Relaxed surfaces of Rb2Sn2O3 (R-3m)

Miller indices refer to the conventional cell with roughly a = 6.1 Å, c = 15.1 Å. A slab's termination, or an adsorbate's site, needn't be the most stable one. Unless it was free, the lattice is the bulk crystal's, which may come from another functional.

A (0001) slab (18 O, 12 Rb and 12 Sn atoms), relaxed in r2SCAN:
42
Lattice="6.1112 0 0 0 10.5848 0 0 0 31.029" pbc="T T F"
Rb 0 0.032 8.078
Sn 0 3.582 9.426
Sn 3.056 8.746 9.391
O 1.507 9.729 10.331
O 4.604 9.729 10.331
O 0 1.717 10.356
Rb 3.056 1.828 10.48
Rb 0 6.998 10.484
O 1.486 4.37 10.586
O 4.625 4.37 10.586
O 3.056 7.131 10.613
Sn 3.056 5.287 11.519
Sn 0 10.574 11.453
Rb 0 3.529 13
Rb 3.056 8.825 12.997
Sn 3.056 1.766 14.476
Sn 0 7.054 14.466
Rb 0 0 15.515
O 3.056 0 15.515
O 1.528 2.636 15.526
O 4.583 2.636 15.526
O 0 5.292 15.515
Rb 3.056 5.292 15.515
O 1.528 7.949 15.504
O 4.583 7.949 15.504
Sn 0 3.531 16.563
Sn 3.056 8.819 16.554
Rb 3.056 1.76 18.032
Rb 0 7.056 18.029
Sn 3.056 5.298 19.511
Sn 0 0.011 19.576
O 3.056 3.454 20.416
O 1.486 6.215 20.443
O 4.625 6.215 20.443
Rb 0 3.587 20.545
Rb 3.056 8.757 20.549
O 1.507 0.856 20.698
O 4.604 0.856 20.698
O 0 8.867 20.673
Sn 3.056 1.838 21.638
Sn 0 7.003 21.603
Rb 0 10.552 22.951

A (0001) slab (9 O, 6 Rb and 6 Sn atoms), relaxed in r2SCAN with the first 7 atoms held:
21
Lattice="6.1112 0 0 -3.0556 5.2924 0 0 0 29.5514" pbc="T T F"
Rb 0 3.528 12.993
Sn 3.056 1.764 14.471
Rb 0 0 15.515
O 3.056 0 15.515
O -1.528 2.646 15.515
O 1.528 2.646 15.515
Sn 0 3.528 16.558
Rb 0 0 7.949
Sn 0 3.528 9.307
O 0 1.738 10.3
O -1.551 4.424 10.3
O 1.551 4.424 10.3
Rb 3.056 1.764 10.559
Sn 0 0 11.418
Rb 3.056 1.764 18.124
Sn 0 0 19.548
O 1.564 0.903 20.449
O 4.547 0.903 20.449
O 3.056 3.486 20.449
Rb 0 3.528 20.882
Sn 3.056 1.764 21.567

A (01-15) slab (24 O, 16 Rb and 16 Sn atoms), relaxed in r2SCAN:
56
Lattice="6.1112 0 0 0 20.3211 0 0 0 26.4072" pbc="T T F"
Rb 0 20.081 7.786
O 3.056 0.205 8.179
Sn 3.056 6.691 8.798
Sn 0 16.748 8.765
Sn 0 9.017 9.054
Rb 3.056 2.656 9.187
O 1.47 18.024 9.346
O 4.641 18.024 9.346
Rb 0 13.089 9.356
O 1.484 7.821 9.581
O 4.627 7.821 9.581
Sn 3.056 19.32 9.729
O 3.056 5.423 10.394
O 0 15.636 10.545
Rb 3.056 15.863 10.54
Rb 0 5.568 10.663
Sn 0 1.941 11.374
Sn 3.056 12.14 11.438
O 1.525 3.241 11.85
O 4.586 3.241 11.85
O 1.504 13.398 11.841
O 4.607 13.398 11.841
Rb 0 18.485 11.821
Rb 3.056 8.389 11.968
Sn 3.056 4.531 12.246
Sn 0 14.721 12.359
Rb 3.056 0.89 13.099
O 0 0.986 13.186
O 3.056 11.118 13.221
Rb 0 11.213 13.308
Sn 3.056 17.704 14.048
Sn 0 7.573 14.161
Rb 0 3.715 14.44
O 1.53 8.862 14.557
O 4.581 8.862 14.557
Rb 3.056 13.939 14.586
O 1.551 19.027 14.566
O 4.56 19.027 14.566
Sn 3.056 10.163 15.033
Sn 0 20.284 14.969
Rb 3.056 6.535 15.745
Rb 0 16.561 15.867
O 3.056 16.789 15.862
O 0 6.68 16.013
Sn 0 13.105 16.678
O 1.572 4.282 16.826
O 4.54 4.282 16.826
O 1.585 14.4 17.061
O 4.526 14.4 17.061
Rb 3.056 19.336 17.051
Rb 0 9.447 17.22
Sn 3.056 3.087 17.353
Sn 0 5.413 17.609
Sn 3.056 15.677 17.643
O 0 11.898 18.228
Rb 3.056 12.344 18.621

A (10-17) slab (36 O, 24 Rb and 24 Sn atoms), relaxed in r2SCAN with the first 34 atoms held:
84
Lattice="12.2223 0 0 -3.0556 13.339 0 0 0 27.9053" pbc="T T F"
Rb 3.056 0.68 11.952
Rb 9.167 0.68 11.952
O -1.528 7.349 11.952
O 1.528 7.349 11.952
O 4.583 7.349 11.952
O 7.639 7.349 11.952
Sn 3.056 11.827 12.653
Sn 9.167 11.827 12.653
Rb 0 9.799 12.952
O 3.056 9.799 12.952
Rb 6.111 9.799 12.952
O 9.167 9.799 12.952
Sn 3.056 7.771 13.252
Sn 9.167 7.771 13.252
Rb 0 5.58 13.953
Rb 6.111 5.58 13.953
O -1.528 12.249 13.953
O 1.528 12.249 13.953
O 4.583 12.249 13.953
O 7.639 12.249 13.953
Sn 3.056 3.388 14.654
Sn 9.167 3.388 14.654
Rb 0 1.36 14.953
O 3.056 1.36 14.953
Rb 6.111 1.36 14.953
O 9.167 1.36 14.953
Sn 0 12.671 15.253
Sn 6.111 12.671 15.253
O 1.528 3.81 15.954
O 4.583 3.81 15.954
O 7.639 3.81 15.954
O 10.695 3.81 15.954
Rb 3.056 10.479 15.954
Rb 9.167 10.479 15.954
Rb 6.234 4.17 8.078
Sn 3.154 2.1 8.638
Sn 0.279 11.442 8.633
Sn 9.342 2.139 8.652
Rb 0.225 0.136 8.844
O 9.317 0.099 8.917
O -1.564 11.057 8.914
O 3.334 0.082 9.022
Sn 6.484 11.448 9.095
Rb 3.326 13.319 9.209
O 7.701 2.518 9.889
O 4.718 2.592 9.873
O 1.686 2.408 10.035
Rb 9.3 9.06 9.951
O 10.723 2.406 10.11
Rb 3.177 9.154 10.077
O 5.004 11.127 10.278
Sn 6.127 6.969 10.65
Sn 0.016 6.856 10.656
O 6.193 4.937 10.871
Rb 3.058 4.883 10.991
Rb 9.269 4.866 11.034
Sn 6.195 2.921 11.242
O 0.052 4.882 11.164
Sn 0.105 2.844 11.281
Sn 6.218 8.314 16.632
O 6.162 6.276 16.744
Sn 0.088 8.239 16.655
Rb 3.163 6.29 16.872
Rb 9.165 6.279 16.911
O 0.077 6.224 17.031
Sn 6.126 4.299 17.248
Sn 0.017 4.194 17.257
O 1.979 13.331 17.594
Rb 3.255 2.005 17.827
O 4.616 8.755 17.807
Rb 9.226 2.095 17.95
O 7.801 8.749 17.879
O -1.39 8.581 18.018
O 1.591 8.639 18.008
Rb 0.266 11.171 18.694
Sn 3.423 13.029 18.827
O 10.656 0.118 18.945
O 9.44 11.086 18.881
O 3.202 11.043 19.019
Rb 6.344 11.025 19.063
Sn -2.779 13.073 19.228
Sn 3.228 9.002 19.259
Sn 9.274 9.066 19.266
Rb 0.118 6.992 19.824
